Relaxed point defects in Cu3Ta7O19 (P63/m)

Each is one defect in a periodic cell, named by the atoms that it adds and removes. Nearby atoms may have rearranged, and its site needn't be the most stable one. Unless it was free, the lattice is the bulk crystal's, which may come from another functional.

One O vacancy (Cu18O113Ta42, charge +2), loosely relaxed in r2SCAN:
173
Lattice="9.3437 5.3946 0 0 10.7892 0 0 0 20.2125" pbc="T T T"
Cu 1.53 2.658 0.015
Cu 4.643 2.711 0.01
Cu 0.033 5.409 0.009
Cu 6.279 5.398 0.015
Cu 1.534 8.134 0.016
Cu 4.683 8.058 0.01
Cu 7.761 8.108 0.034
Cu 3.147 10.795 0.033
Cu 7.778 13.461 0.035
O 0.65 1.48 1.189
O 4.032 4.055 1.16
O 7.738 5.229 1.189
O 1.501 5.272 1.16
O 3.819 6.857 1.156
O 7.152 9.447 1.187
O 0.948 9.483 1.187
O 4.615 10.659 1.18
O 6.93 12.256 1.183
O 3.257 9.047 2.798
O 9.237 9.106 2.804
O 6.196 14.248 2.799
Ta 0.857 1.931 3.149
O 2.217 3.248 3.104
Ta 7.247 5.173 3.145
O 5.416 5.691 3.103
O 1.733 7.256 3.101
O 5.606 8.2 3.099
O 8.816 11.618 3.095
O 4.279 12.608 3.102
Ta 4.25 3.782 3.155
Ta 1.155 5.222 3.152
O 8.082 6.979 3.155
Ta 3.922 7.188 3.153
Ta 7.275 9.008 3.166
Ta 1.241 9.103 3.154
Ta 4.216 10.753 3.167
O 1.967 11.082 3.162
Ta 7.231 12.579 3.162
O 8.609 14.332 3.162
O 3.114 5.393 3.33
O 6.246 10.79 3.269
O 0.673 1.861 5.024
O 4.463 3.812 5.036
O 1.066 5.022 5.034
O 7.394 5.065 5.024
O 3.814 7.353 5.038
O 7.563 9.209 5.013
O 1.268 9.266 5.034
O 4.195 10.418 5.015
O 6.929 12.738 5.011
O 6.227 10.791 6.749
O 3.116 5.396 6.785
O 0.002 10.788 6.849
Ta 0.86 1.795 6.949
Ta 4.235 3.729 6.943
Ta 1.117 5.24 6.94
Ta 7.355 5.239 6.95
Ta 3.988 7.197 6.941
Ta 7.366 9.146 6.948
Ta 4.237 10.615 6.948
Ta 7.073 12.593 6.942
O 2.338 3.125 6.964
O 5.481 5.88 6.974
O 1.527 7.194 6.972
O 7.785 7.207 6.975
O 5.447 8.552 6.987
Ta 1.119 9.126 6.957
O 8.562 11.237 6.987
O 2.361 11.254 6.976
O 4.682 12.585 6.984
O 8.552 13.922 6.976
O 0.01 3.594 7.283
O 6.227 3.607 7.276
O 3.108 8.984 7.283
O 4.073 4.064 8.945
O 1.485 5.227 8.947
O 3.784 6.887 8.949
O 7.188 9.466 8.941
O 4.602 10.623 8.941
O 6.893 12.282 8.94
O 0.685 1.492 8.954
O 7.708 5.24 8.954
O 0.951 9.448 8.957
Cu 1.557 2.695 10.094
Cu 4.683 2.712 10.09
Cu 0.006 5.377 10.086
Ta 3.113 5.395 10.107
Cu 6.23 5.379 10.093
Ta 9.342 5.396 10.115
Cu 1.561 8.096 10.1
Cu 4.658 8.093 10.086
Cu 7.803 8.111 10.085
Cu 3.121 10.762 10.086
Ta 6.23 10.792 10.118
Cu 7.758 13.495 10.083
O 2.434 3.894 11.234
O 4.754 5.548 11.234
O 2.158 6.733 11.238
O 8.392 6.746 11.233
O 5.544 9.288 11.227
O 1.645 10.937 11.232
O 7.874 10.944 11.229
O 5.274 12.136 11.232
O 8.651 14.685 11.231
O 6.229 7.192 12.88
O 3.115 12.584 12.882
O 9.342 12.586 12.88
O 0.781 2.254 13.221
O 4.679 3.592 13.221
O 0.763 4.928 13.216
O 6.992 4.928 13.218
O 3.895 7.647 13.218
O 1.562 8.986 13.223
O 7.794 8.988 13.221
O 3.877 10.319 13.217
O 7.009 13.043 13.221
Ta 2.257 3.586 13.261
Ta 5.11 5.558 13.259
Ta 1.982 7.049 13.262
Ta 8.212 7.052 13.261
Ta 5.37 8.98 13.263
Ta 1.997 10.951 13.26
Ta 8.226 10.954 13.264
Ta 5.096 12.447 13.266
Ta 8.484 14.376 13.261
O 3.113 5.391 13.375
O 6.228 10.786 13.365
O 9.343 16.181 13.368
O 2.455 3.45 15.162
O 5.126 5.797 15.161
O 1.763 6.934 15.164
O 7.994 6.936 15.163
O 5.569 8.844 15.161
O 2.013 11.188 15.163
O 8.243 11.193 15.162
O 4.877 12.329 15.164
O 8.682 14.241 15.163
Ta 2.259 3.581 17.039
O 3.114 5.393 17.008
Ta 5.117 5.562 17.037
Ta 1.979 7.055 17.042
Ta 8.206 7.051 17.042
Ta 5.372 8.979 17.041
O 0 10.787 17.001
O 6.23 10.787 16.981
Ta 2 10.96 17.04
Ta 8.231 10.955 17.042
Ta 5.095 12.446 17.046
Ta 8.489 14.37 17.04
O 0.783 2.246 17.105
O 4.676 3.594 17.097
O 0.766 4.929 17.101
O 6.998 4.932 17.107
O 3.896 7.647 17.098
O 1.559 8.991 17.106
O 7.794 8.988 17.107
O 3.881 10.325 17.113
O 7.01 13.042 17.11
O 0 7.191 17.452
O 6.229 7.193 17.451
O 3.116 12.586 17.454
O 2.404 3.878 19.106
O 4.788 5.534 19.102
O 2.159 6.771 19.104
O 8.385 6.756 19.11
O 5.542 9.284 19.103
O 1.663 10.94 19.113
O 7.885 10.938 19.104
O 5.278 12.142 19.105
O 8.644 14.674 19.112
Ta 3.119 5.395 20.153
Ta 0.005 10.788 20.172
Ta 6.236 10.786 20.183

One Cu vacancy (Cu17O114Ta42, charge -1), loosely relaxed in r2SCAN:
173
Lattice="9.3437 5.3946 0 0 10.7892 0 0 0 20.2125" pbc="T T T"
Ta 3.114 5.395 0.001
Cu 1.447 8.027 0.014
Cu 4.798 8.017 0.029
Cu 7.772 8.082 0.001
Ta 6.113 10.781 0.015
Cu 9.325 10.765 0.032
Cu 7.803 13.475 0
O 0.689 1.512 1.142
O 4.086 4.066 1.135
O 7.715 5.238 1.119
O 3.805 6.883 1.143
O 0.981 9.45 1.139
O 7.215 9.464 1.14
O 6.911 12.28 1.137
O 1.487 5.233 1.151
O 4.666 10.598 1.21
O 0.02 3.599 2.792
O 3.129 8.99 2.789
O 6.244 14.385 2.776
O 2.353 3.146 3.12
Ta 7.372 5.235 3.103
O 5.476 5.853 3.106
O 1.561 7.194 3.125
O 7.799 7.2 3.109
O 5.473 8.524 3.117
Ta 7.373 9.144 3.137
Ta 4.24 10.638 3.141
O 2.366 11.263 3.126
O 8.597 11.255 3.105
O 4.682 12.598 3.11
Ta 7.1 12.59 3.139
O 8.582 13.929 3.104
Ta 0.873 1.811 3.17
Ta 4.269 3.749 3.155
Ta 1.136 5.228 3.172
Ta 3.992 7.206 3.159
Ta 1.149 9.133 3.164
O 3.13 5.401 3.287
O 0.02 10.793 3.277
O 6.25 10.793 3.354
O 7.334 4.997 5.029
O 6.912 12.769 5.046
O 0.679 1.958 5.06
O 4.484 3.848 5.052
O 1.102 4.988 5.062
O 3.788 7.349 5.053
O 1.373 9.24 5.056
O 7.622 9.226 5.05
O 4.21 10.373 5.057
O 3.121 5.396 6.831
O 0.014 10.792 6.821
O 6.244 10.79 6.818
Ta 4.259 3.741 6.939
Ta 7.361 5.222 6.902
Ta 3.982 7.201 6.937
Ta 7.376 9.129 6.922
Ta 4.246 10.62 6.93
Ta 7.093 12.601 6.921
Ta 0.866 1.807 6.954
O 2.346 3.138 6.995
Ta 1.124 5.233 6.951
O 5.472 5.857 6.982
O 1.561 7.198 6.992
O 7.794 7.191 6.982
O 5.461 8.533 6.985
Ta 1.146 9.139 6.951
O 2.358 11.252 7.001
O 8.592 11.262 6.986
O 4.679 12.591 6.979
O 8.573 13.937 6.983
O 0.009 3.599 7.339
O 3.128 8.99 7.334
O 6.239 14.389 7.324
O 0.681 1.495 8.973
O 4.07 4.056 8.965
O 1.473 5.243 8.976
O 7.714 5.24 8.952
O 3.798 6.887 8.966
O 0.955 9.451 8.969
O 7.191 9.45 8.963
O 4.598 10.636 8.969
O 6.919 12.286 8.962
Cu 1.562 2.686 10.12
Cu 0 5.396 10.131
Ta 3.115 5.395 10.106
Cu 6.229 5.397 10.082
Ta 9.324 5.392 10.114
Cu 1.557 8.099 10.116
Cu 4.667 8.105 10.09
Cu 7.782 8.089 10.106
Cu 3.114 10.793 10.106
Ta 6.248 10.792 10.097
Cu 4.666 13.476 10.096
Cu 7.787 13.487 10.106
O 2.431 3.903 11.245
O 4.756 5.547 11.236
O 2.158 6.733 11.247
O 8.38 6.732 11.25
O 5.547 9.295 11.239
O 1.63 10.944 11.243
O 5.273 12.126 11.243
O 7.858 10.945 11.26
O 8.654 14.688 11.25
O 3.101 1.799 12.878
O 6.219 7.191 12.874
O 9.333 12.585 12.888
O 0.767 2.257 13.226
O 4.668 3.592 13.219
O 0.757 4.933 13.228
O 6.981 4.921 13.226
O 3.882 7.651 13.217
O 1.549 8.988 13.233
O 7.78 8.993 13.23
O 3.869 10.326 13.21
O 7 13.036 13.229
Ta 2.247 3.589 13.274
Ta 5.105 5.557 13.263
Ta 1.969 7.048 13.273
Ta 8.197 7.056 13.289
Ta 5.361 8.982 13.258
Ta 1.982 10.959 13.282
Ta 8.211 10.962 13.309
Ta 5.083 12.44 13.261
Ta 8.48 14.373 13.292
O 3.108 5.393 13.381
O 9.328 5.394 13.395
O 6.214 10.786 13.392
O 2.44 3.442 15.16
O 5.125 5.801 15.151
O 1.746 6.942 15.161
O 7.951 6.956 15.162
O 5.55 8.832 15.151
O 2.018 11.208 15.154
O 8.24 11.187 15.183
O 4.855 12.34 15.155
O 8.661 14.204 15.167
O 3.098 5.392 16.927
O 9.32 5.388 16.861
O 6.212 10.785 16.934
Ta 5.093 5.556 17.042
Ta 5.362 8.978 17.041
Ta 5.074 12.437 17.048
O 0.756 2.263 17.096
Ta 2.238 3.585 17.053
O 4.662 3.591 17.09
O 0.749 4.929 17.108
O 6.97 4.918 17.109
Ta 1.966 7.048 17.057
Ta 8.201 7.042 17.075
O 3.876 7.652 17.094
O 1.558 8.986 17.101
O 7.769 8.983 17.105
O 3.872 10.33 17.086
Ta 1.988 10.944 17.069
Ta 8.204 10.951 17.109
O 6.99 13.038 17.11
Ta 8.467 14.38 17.073
O 3.097 1.801 17.428
O 6.209 7.186 17.417
O 9.332 12.589 17.434
O 1.563 10.981 19.002
O 2.423 3.908 19.072
O 4.742 5.56 19.064
O 2.144 6.724 19.076
O 8.353 6.713 19.071
O 5.54 9.277 19.07
O 7.858 10.944 19.094
O 5.25 12.128 19.076
O 8.67 14.688 19.075
Cu 1.434 2.77 20.185
Cu 4.782 2.763 20.197
Cu 6.246 5.433 20.186
Ta 0.116 10.796 20.199

One Ta vacancy (Cu18O114Ta41, charge -5), relaxed in r2SCAN:
173
Lattice="9.3437 5.3946 0 0 10.7892 0 0 0 20.2125" pbc="T T T"
Ta 3.113 5.389 0.011
Cu 4.711 8.07 0.005
Cu 9.342 10.835 0.006
Cu 4.635 13.463 0.005
Cu 7.906 8.061 0.193
Cu 3.03 10.689 0.196
Cu 7.756 13.603 0.192
O 4.053 4.048 1.144
O 1.48 5.253 1.144
O 3.807 6.877 1.141
O 0.742 1.749 1.172
O 7.457 5.182 1.17
O 1.141 9.266 1.173
O 7.236 9.511 1.182
O 4.625 10.559 1.18
O 6.834 12.298 1.179
O 3.184 8.958 2.881
O 9.338 9.068 2.892
O 6.167 14.348 2.882
Ta 0.808 1.798 2.996
Ta 7.382 5.191 2.993
Ta 1.157 9.192 2.997
O 7.839 7.212 3.086
O 5.499 8.498 3.121
O 2.33 11.175 3.082
O 8.601 11.349 3.116
O 4.6 12.557 3.124
O 8.516 13.988 3.078
O 2.336 3.115 3.155
Ta 4.194 3.704 3.178
Ta 1.12 5.294 3.178
O 5.474 5.871 3.155
O 1.559 7.206 3.157
Ta 4.014 7.162 3.177
Ta 7.368 9.127 3.177
Ta 4.237 10.606 3.178
Ta 7.085 12.609 3.176
O 0 0.005 3.312
O 3.114 5.387 3.291
O 6.238 10.792 3.329
O 0.687 1.991 5.067
O 4.436 3.828 5.077
O 1.096 5.031 5.077
O 7.274 4.998 5.066
O 3.809 7.321 5.078
O 1.378 9.199 5.068
O 7.583 9.266 5.082
O 4.234 10.372 5.083
O 6.874 12.729 5.08
O 0.002 0.003 6.838
Ta 0.84 1.816 6.877
Ta 7.352 5.207 6.877
O 3.112 5.395 6.854
Ta 1.148 9.147 6.88
O 6.231 10.789 6.869
O 2.33 3.167 7.023
Ta 4.253 3.752 6.959
Ta 1.122 5.223 6.957
O 5.438 5.834 7.028
O 1.579 7.186 7.023
Ta 3.959 7.198 6.957
O 7.776 7.196 6.967
O 5.454 8.516 7.022
Ta 7.358 9.117 6.953
Ta 4.223 10.632 6.954
O 2.355 11.254 6.969
O 8.592 11.274 7.024
O 4.653 12.593 7.02
Ta 7.096 12.6 6.952
O 8.559 13.932 6.968
O 3.124 8.996 7.347
O 9.334 8.997 7.345
O 6.229 14.376 7.347
O 0.69 1.49 8.97
O 4.07 4.06 8.986
O 1.479 5.234 8.986
O 7.706 5.249 8.97
O 3.787 6.89 8.988
O 0.945 9.444 8.968
O 7.196 9.45 8.979
O 4.586 10.621 8.981
O 6.903 12.296 8.982
Ta -0.001 -0.001 10.105
Cu 1.586 2.664 10.1
Cu 4.666 2.694 10.107
Ta 3.112 5.394 10.114
Cu 6.24 5.436 10.099
Cu 1.515 8.084 10.102
Cu 4.675 8.089 10.104
Cu 7.827 8.098 10.109
Cu 3.102 10.748 10.114
Ta 6.23 10.79 10.098
Cu 9.343 10.797 10.105
Cu 7.756 13.519 10.112
O 2.438 3.887 11.23
O 4.756 5.561 11.231
O 2.147 6.733 11.234
O 8.397 6.738 11.244
O 5.556 9.292 11.224
O 1.636 10.934 11.243
O 7.863 10.951 11.226
O 5.27 12.121 11.227
O 8.653 14.692 11.243
O 3.112 1.806 12.865
O 0.008 7.185 12.868
O 6.218 7.186 12.865
O 0.783 2.25 13.244
O 4.689 3.589 13.192
O 0.75 4.909 13.188
O 6.987 4.928 13.243
O 3.887 7.667 13.189
O 1.566 8.987 13.245
O 7.763 8.996 13.189
O 3.904 10.348 13.184
O 7.011 13.015 13.189
Ta 2.246 3.583 13.26
O 3.111 5.393 13.343
Ta 5.119 5.55 13.259
Ta 8.194 7.036 13.33
Ta 1.984 7.066 13.259
Ta 5.382 8.984 13.254
Ta 1.989 10.976 13.335
Ta 8.219 10.96 13.255
Ta 5.089 12.431 13.254
Ta 8.502 14.367 13.334
O 6.229 10.787 13.357
O 9.34 16.18 13.374
O 2.467 3.455 15.131
O 5.107 5.808 15.13
O 1.761 6.917 15.131
O 7.964 6.983 15.143
O 5.532 8.861 15.134
O 2.068 11.184 15.147
O 8.245 11.151 15.135
O 4.907 12.354 15.136
O 8.656 14.192 15.145
O 3.105 5.389 16.882
O 0 10.783 16.898
O 6.228 10.795 16.921
Ta 2.255 3.574 17.036
Ta 5.105 5.575 17.036
Ta 1.976 7.055 17.037
Ta 5.33 9.019 17.035
Ta 8.222 10.891 17.036
Ta 5.148 12.479 17.036
O 0.824 2.198 17.132
O 4.745 3.625 17.092
O 0.741 4.836 17.099
O 7.012 5.006 17.131
O 3.845 7.683 17.094
O 1.506 8.971 17.131
O 7.784 8.978 17.057
O 3.867 10.309 17.063
O 7.008 13.065 17.06
Ta 8.187 6.992 17.211
Ta 1.962 10.989 17.218
Ta 8.534 14.386 17.215
O 3.174 1.834 17.322
O 0.005 7.117 17.317
O 6.16 7.223 17.326
O 2.517 3.88 19.032
O 4.719 5.632 19.034
O 2.104 6.664 19.029
O 8.2 6.911 19.036
O 1.883 11.021 19.044
O 8.61 14.436 19.04
O 5.548 9.301 19.071
O 7.863 10.94 19.068
O 5.284 12.128 19.068
Cu 1.64 2.543 20.02
Cu 6.318 5.571 20.025
Cu 1.401 8.096 20.023
Ta 6.231 10.79 20.204

One interstitial Cu atom (Cu19O114Ta42, charge +1), loosely relaxed in r2SCAN:
175
Lattice="9.3437 5.3946 0 0 10.7892 0 0 0 20.2125" pbc="T T T"
Cu 4.711 2.728 -0.001
Cu 6.235 5.336 0.005
Cu 7.685 13.518 0
O 0.662 1.49 1.105
O 1.498 5.245 1.146
O 3.805 6.884 1.14
O 0.94 9.446 1.139
O 7.181 9.473 1.133
O 4.596 10.615 1.117
O 4.067 4.044 1.163
O 7.707 5.222 1.157
O 6.869 12.299 1.161
O 0.008 3.643 2.718
O 6.179 3.63 2.849
O 3.109 8.949 2.753
Ta 0.726 1.814 3.092
O 2.273 3.099 3.099
O 5.579 6.072 3.103
O 1.525 7.181 3.136
O 7.878 7.249 3.096
O 5.436 8.646 3.108
Ta 1.131 9.127 3.139
Ta 4.286 10.525 3.109
O 2.305 11.164 3.071
O 8.558 11.213 3.137
O 4.584 12.523 3.099
O 8.58 13.893 3.099
Ta 4.162 3.608 3.16
Ta 1.152 5.245 3.164
Ta 7.317 5.27 3.163
Ta 4.006 7.195 3.161
Ta 7.404 9.225 3.155
Ta 7.105 12.635 3.164
O 3.169 5.378 3.276
O 9.316 5.383 3.298
O 6.238 10.834 3.3
O 3.79 7.362 5.049
O 0.646 1.993 5.051
O 4.404 3.778 5.051
O 1.123 4.96 5.05
O 7.306 5.017 5.051
O 7.603 9.235 5.051
O 1.368 9.258 5.05
O 4.198 10.389 5.051
Cu 2.289 11.594 5.05
O 6.878 12.767 5.051
O 3.172 5.375 6.825
O 9.314 5.382 6.803
O 6.239 10.837 6.803
Ta 4.164 3.604 6.944
Ta 1.157 5.24 6.938
Ta 7.313 5.275 6.941
Ta 3.998 7.196 6.938
Ta 7.403 9.225 6.948
Ta 7.115 12.635 6.94
Ta 0.724 1.814 7.012
O 2.27 3.104 7.002
O 5.577 6.076 6.995
O 1.537 7.18 6.962
O 7.876 7.249 7.006
O 5.434 8.648 6.99
Ta 1.133 9.128 6.963
Ta 4.287 10.523 6.991
O 2.302 11.162 7.03
O 8.562 11.212 6.962
O 4.575 12.522 7
O 8.59 13.886 7.002
O 6.182 3.629 7.251
O 0.007 3.643 7.384
O 3.11 8.951 7.352
O 4.067 4.042 8.941
O 7.705 5.222 8.946
O 6.874 12.298 8.941
O 0.661 1.491 8.999
O 1.499 5.247 8.958
O 3.807 6.883 8.963
O 0.941 9.447 8.964
O 7.178 9.472 8.97
O 4.596 10.62 8.985
Cu 1.515 2.71 10.138
Cu 4.709 2.726 10.108
Cu 6.234 5.345 10.101
Cu 0.027 5.365 10.111
Ta 3.13 5.392 10.11
Cu 1.597 8.114 10.11
Cu 4.635 8.112 10.108
Cu 7.782 8.116 10.122
Cu 3.112 10.74 10.117
Ta 6.244 10.797 10.135
Cu 7.7 13.511 10.104
Ta 9.322 16.162 10.139
O 2.438 3.902 11.243
O 4.765 5.533 11.245
O 2.174 6.733 11.241
O 8.371 6.731 11.243
O 5.543 9.296 11.244
O 1.626 10.925 11.241
O 7.886 10.947 11.238
O 5.285 12.144 11.245
O 8.63 14.672 11.243
O 0.003 7.19 12.877
O 6.231 7.186 12.892
O 3.109 12.578 12.869
O 0.788 2.24 13.222
O 4.658 3.579 13.237
O 0.772 4.926 13.224
O 6.978 4.899 13.232
O 3.891 7.658 13.226
O 1.568 8.989 13.228
O 7.808 8.987 13.225
O 3.887 10.34 13.228
O 7.007 13.027 13.239
Ta 2.272 3.585 13.271
Ta 5.116 5.546 13.275
Ta 1.984 7.051 13.27
Ta 8.216 7.057 13.273
Ta 5.368 8.975 13.273
Ta 1.986 10.955 13.272
Ta 8.234 10.953 13.274
Ta 5.085 12.424 13.273
Ta 8.476 14.363 13.279
O 3.119 5.394 13.389
O 6.236 10.777 13.373
O 9.331 16.174 13.369
O 2.45 3.428 15.16
O 5.141 5.801 15.162
O 1.755 6.944 15.161
O 7.988 6.934 15.161
O 5.574 8.837 15.161
O 2.01 11.192 15.161
O 8.259 11.194 15.16
O 4.862 12.32 15.161
O 8.693 14.22 15.161
O 3.12 5.394 16.935
Ta 2.274 3.585 17.048
Ta 5.118 5.546 17.047
Ta 8.217 7.059 17.048
Ta 5.367 8.974 17.048
O 6.236 10.777 16.951
Ta 1.986 10.955 17.048
Ta 8.235 10.955 17.045
Ta 5.085 12.423 17.048
Ta 8.477 14.363 17.043
O 9.33 16.175 16.954
O 0.789 2.241 17.1
O 4.657 3.579 17.087
O 0.774 4.928 17.098
O 6.978 4.897 17.092
Ta 1.983 7.05 17.05
O 3.89 7.659 17.097
O 1.566 8.989 17.095
O 7.81 8.988 17.097
O 3.887 10.34 17.095
O 7.008 13.026 17.084
O 0.003 7.19 17.448
O 6.232 7.186 17.431
O 3.109 12.578 17.453
O 2.436 3.902 19.077
O 4.766 5.532 19.076
O 2.175 6.734 19.078
O 8.374 6.733 19.077
O 5.544 9.295 19.077
O 1.627 10.924 19.079
O 7.887 10.947 19.081
O 5.283 12.143 19.076
O 8.627 14.672 19.079
Cu 1.513 2.712 20.181
Cu 0.026 5.36 20.207
Ta 3.129 5.391 20.206
Cu 1.599 8.116 20.207
Cu 4.632 8.112 20.208
Cu 7.8 8.124 20.196
Cu 3.113 10.73 20.196
Ta 6.245 10.797 20.181
Ta 9.322 16.163 20.178

Ta in place of one Cu atom (Cu17O114Ta43, charge +4), loosely relaxed in r2SCAN:
174
Lattice="9.3437 5.3946 0 0 10.7892 0 0 0 20.2125" pbc="T T T"
Cu 4.553 2.672 0.028
Cu 0.022 5.441 0.022
Cu 6.23 5.419 0.044
Cu 4.719 8.016 0.021
Cu 7.545 8.168 0.121
Cu 7.778 13.32 0.111
Ta 2.512 10.818 0.854
O 0.891 1.349 0.967
O 7.81 5.294 1.044
O 1.516 5.239 1.115
O 1.119 9.471 1.093
O 4.389 10.625 1.054
O 4.085 4.08 1.151
O 3.798 6.9 1.176
O 7.005 9.534 1.221
O 6.754 12.216 1.192
O 0.029 3.586 2.611
O 2.474 11.393 2.722
O 6.202 3.667 2.78
O 3.079 9.018 2.803
O 8.523 13.929 3.008
O 2.29 3.152 3.086
Ta 4.199 3.659 3.144
Ta 7.44 5.231 3.133
O 5.66 6.081 3.071
O 1.434 7.109 3.109
O 7.976 7.209 3.092
O 8.536 11.142 3.095
O 4.728 12.541 3.147
Ta 0.762 1.824 3.191
Ta 1.175 5.159 3.151
Ta 4.118 7.193 3.167
O 5.441 8.695 3.189
Ta 7.46 9.24 3.187
O 0.124 10.742 3.201
Ta 7.024 12.627 3.162
O 3.185 5.403 3.278
Ta 1.081 8.946 3.269
Ta 4.351 10.536 3.33
O 6.262 10.813 3.475
O 0.781 1.91 5.026
O 4.483 3.844 5.009
O 1.07 4.933 5.021
O 7.415 5.009 4.99
O 3.807 7.378 5.028
O 7.672 9.154 5.049
O 6.935 12.813 5.034
O 1.319 9.153 5.074
O 3.987 10.484 5.102
O 6.143 10.741 6.722
O 3.115 5.476 6.783
O 0.104 10.748 6.803
Ta 4.279 3.853 6.912
Ta 1.129 5.161 6.932
Ta 7.443 5.177 6.922
O 5.489 5.772 6.91
Ta 4.105 7.229 6.929
O 8.483 11.128 6.949
Ta 6.983 12.554 6.933
Ta 0.831 1.821 7.002
O 2.299 3.256 6.956
O 1.349 7.126 6.995
O 7.913 7.166 6.962
O 5.582 8.405 6.995
Ta 1.071 8.977 7.022
Ta 7.404 9.168 6.959
O 4.757 12.648 6.984
O 8.481 13.951 6.995
Ta 4.147 10.733 7.076
O 2.432 11.481 7.148
O 3.102 8.991 7.249
O 6.24 3.609 7.323
O 0.008 3.586 7.436
O 4.075 4.078 8.939
O 7.718 5.248 8.94
O 1.5 5.276 8.95
O 3.839 6.906 8.926
O 6.914 12.236 8.942
O 0.681 1.471 8.991
O 0.929 9.405 8.969
O 7.146 9.439 8.963
O 4.588 10.633 8.992
Cu 1.671 2.638 10.077
Cu 4.629 2.683 10.071
Ta 3.132 5.407 10.077
Ta 9.321 5.384 10.118
Cu 0.022 5.534 10.062
Cu 6.226 5.512 10.066
Cu 1.449 8.021 10.107
Cu 4.783 8.029 10.102
Cu 7.626 7.995 10.067
Cu 3.129 10.858 10.145
Cu 7.841 13.417 10.064
Ta 6.267 10.778 10.152
O 2.462 3.907 11.207
O 4.753 5.583 11.239
O 8.362 6.713 11.239
O 1.623 10.932 11.232
O 7.916 10.941 11.248
O 5.285 12.14 11.219
O 8.635 14.644 11.238
O 2.158 6.739 11.255
O 5.56 9.29 11.258
O 3.116 12.585 12.784
O 6.229 7.191 12.907
O 0.004 7.189 12.969
O 0.821 2.127 13.221
Ta 2.299 3.569 13.223
O 4.576 3.612 13.227
O 0.698 4.713 13.151
O 6.995 5.021 13.212
Ta 2.044 7.186 13.224
O 3.978 7.628 13.244
O 1.757 9.043 13.161
Ta 8.321 10.848 13.237
Ta 1.988 11.002 13.229
Ta 5.06 12.414 13.249
O 6.882 13.182 13.211
Ta 8.359 14.349 13.229
Ta 5.031 5.606 13.276
Ta 8.194 6.934 13.258
O 7.723 8.919 13.288
Ta 5.468 9.016 13.301
O 3.953 10.429 13.265
O 0.007 10.7 13.333
O 3.04 5.427 13.393
O 6.301 10.829 13.35
O 2.453 3.417 15.135
O 1.738 6.996 15.125
O 8.267 11.193 15.134
O 5.164 5.771 15.176
O 8.091 6.831 15.199
O 5.548 8.879 15.197
O 1.907 11.154 15.185
O 4.871 12.324 15.161
O 8.66 14.318 15.166
O 3.188 5.438 16.916
Ta 2.351 3.633 17
Ta 5.211 5.448 17.046
Ta 1.929 6.999 16.987
Ta 8.235 7.224 17.014
O 6.222 10.712 17.033
Ta 1.921 11.025 17.021
Ta 8.209 11.027 16.989
Ta 5.058 12.347 17.032
Ta 8.531 14.338 17.02
O 0.858 2.19 17.073
O 4.618 3.534 17.086
O 6.96 4.738 17.126
O 0.848 5.026 17.058
O 3.722 7.812 17.106
O 1.396 9.042 17.064
Ta 5.203 8.952 17.059
O 7.992 9.052 17.054
O 3.844 10.44 17.093
O 7.061 12.92 17.083
O 6.218 7.204 17.345
O 3.099 1.807 17.469
O 9.252 5.442 17.538
O 0.001 7.182 17.505
O 2.476 3.936 19.057
O 4.798 5.563 19.067
O 2.185 6.735 19.057
O 8.266 7.008 19.126
O 5.485 9.253 19.087
O 7.887 10.905 19.104
O 5.217 12.145 19.113
O 1.799 10.882 19.245
O 8.605 14.503 19.191
Ta 9.113 5.45 19.81
Ta 6.249 10.794 20.091
Cu 1.72 2.677 20.174
Ta 3.128 5.436 20.181
Cu 1.549 8.062 20.17
